Relaxed crystal structures

CaYO2 (R-3m), relaxed in r2SCAN:
{"group": "R-3m", "cell": {"a": 3.365, "c": 16.786}, "sites": [["Ca", "3a", 0, 0, 0], ["Y", "3b", 0, 0, 0.5], ["O", "6c", 0, 0, 0.2494]]}

BaLaY4O8 (P21/m), relaxed in r2SCAN:
{"group": "P2_1/m", "cell": {"a": 10.201, "b": 3.416, "c": 12.125, "beta": 90.47}, "sites": [["Ba", "2e", 0.7524, 0.25, 0.6522], ["La", "2e", 0.2541, 0.25, 0.8431], ["Y", "2e", 0.4217, 0.25, 0.1067], ["Y", "2e", 0.9213, 0.25, 0.3903], ["Y", "2e", 0.4219, 0.25, 0.6101], ["Y", "2e", 0.9241, 0.25, 0.8912], ["O", "2e", 0.2111, 0.25, 0.1653], ["O", "2e", 0.7129, 0.25, 0.3251], ["O", "2e", 0.1197, 0.25, 0.485], ["O", "2e", 0.6232, 0.25, 0.0205], ["O", "2e", 0.503, 0.25, 0.7884], ["O", "2e", 0.0292, 0.25, 0.7238], ["O", "2e", 0.4315, 0.25, 0.4231], ["O", "2e", 0.922, 0.25, 0.0752]]}

Y15ThO24 (R-3), relaxed in r2SCAN:
{"group": "R-3", "cell": {"a": 15.139, "c": 9.142}, "sites": [["Th", "3a", 0, 0, 0], ["Y", "9e", 0.5, 0, 0], ["Y", "18f", 0.1037, 0.1745, 0.6456], ["Y", "18f", 0.8998, 0.3227, 0.3543], ["O", "18f", 0.9127, 0.076, 0.1083], ["O", "18f", 0.1686, 0.6013, 0.0587], ["O", "18f", 0.5197, 0.9961, 0.7531], ["O", "18f", 0.3979, 0.3352, 0.0725]]}

BaLaY4O8 (Pmn21), relaxed in r2SCAN:
{"group": "Pmn2_1", "cell": {"a": 3.415, "b": 10.226, "c": 12.098}, "sites": [["Ba", "2a", 0, 0.5014, 0.652], ["La", "2a", 0, 0.0037, 0.8442], ["Y", "2a", 0, 0.1671, 0.1091], ["Y", "2a", 0, 0.6758, 0.3928], ["Y", "2a", 0, 0.1677, 0.6091], ["Y", "2a", 0, 0.6775, 0.8902], ["O", "2a", 0, 0.9626, 0.1795], ["O", "2a", 0, 0.4619, 0.3391], ["O", "2a", 0, 0.88, 0.4823], ["O", "2a", 0, 0.3622, 0.0187], ["O", "2a", 0, 0.2518, 0.7877], ["O", "2a", 0, 0.7798, 0.7225], ["O", "2a", 0, 0.1689, 0.4223], ["O", "2a", 0, 0.6848, 0.0749]]}

BaY4AcO8 (Pmn21), relaxed in r2SCAN:
{"group": "Pmn2_1", "cell": {"a": 3.437, "b": 10.311, "c": 12.176}, "sites": [["Ba", "2a", 0, 0.5025, 0.652], ["Ac", "2a", 0, 0.0039, 0.8431], ["Y", "2a", 0, 0.1695, 0.1074], ["Y", "2a", 0, 0.6724, 0.3924], ["Y", "2a", 0, 0.1731, 0.6077], ["Y", "2a", 0, 0.6748, 0.8896], ["O", "2a", 0, 0.962, 0.1726], ["O", "2a", 0, 0.4614, 0.3381], ["O", "2a", 0, 0.8753, 0.4813], ["O", "2a", 0, 0.3625, 0.0171], ["O", "2a", 0, 0.2555, 0.7861], ["O", "2a", 0, 0.7793, 0.7215], ["O", "2a", 0, 0.1718, 0.4227], ["O", "2a", 0, 0.6827, 0.073]]}

Y5ThO9 (C2/m), relaxed in r2SCAN:
{"group": "I2/m", "cell": {"a": 13.999, "b": 3.555, "c": 17.441, "beta": 100.55}, "sites": [["Th", "4i", 0.1291, 0, 0.9948], ["Y", "4i", 0.1336, 0, 0.4928], ["Y", "4i", 0.1913, 0, 0.8164], ["Y", "4i", 0.1867, 0, 0.3157], ["Y", "4i", 0.4665, 0, 0.8457], ["Y", "4i", 0.47, 0, 0.3386], ["O", "4i", 0.6257, 0, 0.8912], ["O", "4i", 0.6303, 0, 0.3859], ["O", "4i", 0.3253, 0, 0.7662], ["O", "4i", 0.3245, 0, 0.2643], ["O", "4i", 0.2931, 0, 0.9395], ["O", "4i", 0.2851, 0, 0.4372], ["O", "4i", 0.9599, 0, 0.9081], ["O", "4i", 0.9702, 0, 0.4223], ["O", "4i", 0.0007, 0, 0.2549]]}

SrLaY4O8 (Pmn21), relaxed in r2SCAN:
{"group": "Pmn2_1", "cell": {"a": 3.398, "b": 10.044, "c": 11.982}, "sites": [["Sr", "2a", 0, 0.5022, 0.651], ["La", "2a", 0, 0.0007, 0.8454], ["Y", "2a", 0, 0.1722, 0.11], ["Y", "2a", 0, 0.6737, 0.3907], ["Y", "2a", 0, 0.1699, 0.6102], ["Y", "2a", 0, 0.6691, 0.891], ["O", "2a", 0, 0.9641, 0.1808], ["O", "2a", 0, 0.465, 0.3227], ["O", "2a", 0, 0.8779, 0.4831], ["O", "2a", 0, 0.3753, 0.0201], ["O", "2a", 0, 0.2527, 0.7883], ["O", "2a", 0, 0.7708, 0.7216], ["O", "2a", 0, 0.1758, 0.4223], ["O", "2a", 0, 0.6745, 0.0797]]}

Ba3LaY8O16 (Pmn21), relaxed in r2SCAN:
{"group": "Pmn2_1", "cell": {"a": 3.434, "b": 20.641, "c": 12.112}, "sites": [["La", "2a", 0, 0.002, 0.8444], ["Ba", "2a", 0, 0.5015, 0.8491], ["Ba", "2a", 0, 0.2498, 0.6495], ["Ba", "2a", 0, 0.7527, 0.6507], ["Y", "2a", 0, 0.0824, 0.1097], ["Y", "2a", 0, 0.5869, 0.1076], ["Y", "2a", 0, 0.3345, 0.3908], ["Y", "2a", 0, 0.8396, 0.3927], ["Y", "2a", 0, 0.0834, 0.6098], ["Y", "2a", 0, 0.5889, 0.6099], ["Y", "2a", 0, 0.3365, 0.8883], ["Y", "2a", 0, 0.8405, 0.8902], ["O", "2a", 0, 0.981, 0.18], ["O", "2a", 0, 0.48, 0.1587], ["O", "2a", 0, 0.2266, 0.3393], ["O", "2a", 0, 0.734, 0.3398], ["O", "2a", 0, 0.941, 0.4828], ["O", "2a", 0, 0.4319, 0.4808], ["O", "2a", 0, 0.1786, 0.0192], ["O", "2a", 0, 0.6855, 0.0171], ["O", "2a", 0, 0.1241, 0.7891], ["O", "2a", 0, 0.6361, 0.7813], ["O", "2a", 0, 0.8923, 0.7232], ["O", "2a", 0, 0.382, 0.716], ["O", "2a", 0, 0.0834, 0.4231], ["O", "2a", 0, 0.591, 0.4245], ["O", "2a", 0, 0.3377, 0.0733], ["O", "2a", 0, 0.844, 0.0753]]}

BaY5O8 (Pmn21), relaxed in r2SCAN:
{"group": "Pmn2_1", "cell": {"a": 3.405, "b": 10.045, "c": 11.854}, "sites": [["Ba", "2a", 0, 0.4958, 0.652], ["Y", "2a", 0, 0.0032, 0.8652], ["Y", "2a", 0, 0.1653, 0.1209], ["Y", "2a", 0, 0.6829, 0.3951], ["Y", "2a", 0, 0.147, 0.6132], ["Y", "2a", 0, 0.6788, 0.8945], ["O", "2a", 0, 0.9745, 0.2225], ["O", "2a", 0, 0.4639, 0.3461], ["O", "2a", 0, 0.8895, 0.486], ["O", "2a", 0, 0.363, 0.0233], ["O", "2a", 0, 0.2404, 0.7949], ["O", "2a", 0, 0.7634, 0.7208], ["O", "2a", 0, 0.1634, 0.4153], ["O", "2a", 0, 0.695, 0.0826]]}

RaLaY4O8 (Pmn21), relaxed in r2SCAN:
{"group": "Pmn2_1", "cell": {"a": 3.438, "b": 10.296, "c": 12.126}, "sites": [["Ra", "2a", 0, 0.5003, 0.652], ["La", "2a", 0, 0.0041, 0.8448], ["Y", "2a", 0, 0.1648, 0.1101], ["Y", "2a", 0, 0.6791, 0.3939], ["Y", "2a", 0, 0.1635, 0.6087], ["Y", "2a", 0, 0.6807, 0.8913], ["O", "2a", 0, 0.9631, 0.182], ["O", "2a", 0, 0.4617, 0.3471], ["O", "2a", 0, 0.881, 0.4839], ["O", "2a", 0, 0.3574, 0.0188], ["O", "2a", 0, 0.2505, 0.7886], ["O", "2a", 0, 0.7803, 0.7229], ["O", "2a", 0, 0.168, 0.422], ["O", "2a", 0, 0.6899, 0.075]]}

BaLaY4O8 (Pmn21), relaxed in PBEsol:
{"group": "Pmn2_1", "cell": {"a": 3.397, "b": 10.107, "c": 11.981}, "sites": [["Ba", "2a", 0, 0.5001, 0.652], ["La", "2a", 0, 0.0024, 0.8451], ["Y", "2a", 0, 0.168, 0.1101], ["Y", "2a", 0, 0.6769, 0.3924], ["Y", "2a", 0, 0.1644, 0.6084], ["Y", "2a", 0, 0.6755, 0.891], ["O", "2a", 0, 0.9643, 0.184], ["O", "2a", 0, 0.4632, 0.3373], ["O", "2a", 0, 0.8828, 0.4829], ["O", "2a", 0, 0.3636, 0.0188], ["O", "2a", 0, 0.2495, 0.788], ["O", "2a", 0, 0.7785, 0.7231], ["O", "2a", 0, 0.1688, 0.4208], ["O", "2a", 0, 0.686, 0.0761]]}

BaLaY4O8 (Amm2), relaxed in r2SCAN:
{"group": "Amm2", "cell": {"a": 11.214, "b": 3.391, "c": 11.227}, "sites": [["Ba", "2a", 0, 0, 0.375], ["La", "2b", 0.5, 0, 0.6082], ["Y", "4c", 0.1833, 0, 0.1224], ["Y", "4c", 0.3238, 0, 0.8586], ["O", "2a", 0, 0, 0.052], ["O", "2b", 0.5, 0, 0.9533], ["O", "4c", 0.2589, 0, 0.4937], ["O", "4c", 0.3675, 0, 0.2215], ["O", "4c", 0.1527, 0, 0.7555]]}

BaLaY4O8 (Pmc21), relaxed in r2SCAN:
{"group": "Pmc2_1", "cell": {"a": 3.407, "b": 12.096, "c": 10.282}, "sites": [["Ba", "2a", 0, 0.4034, 0.753], ["La", "2b", 0.5, 0.0949, 0.252], ["Y", "2a", 0, 0.8617, 0.419], ["Y", "2a", 0, 0.3593, 0.4254], ["Y", "2b", 0.5, 0.6462, 0.5793], ["Y", "2b", 0.5, 0.1377, 0.5752], ["O", "2a", 0, 0.9304, 0.209], ["O", "2a", 0, 0.2206, 0.1218], ["O", "2a", 0, 0.536, 0.5181], ["O", "2a", 0, 0.1721, 0.4197], ["O", "2b", 0.5, 0.5904, 0.7884], ["O", "2b", 0.5, 0.2621, 0.8816], ["O", "2b", 0.5, 0.9745, 0.4689], ["O", "2b", 0.5, 0.3213, 0.5701]]}
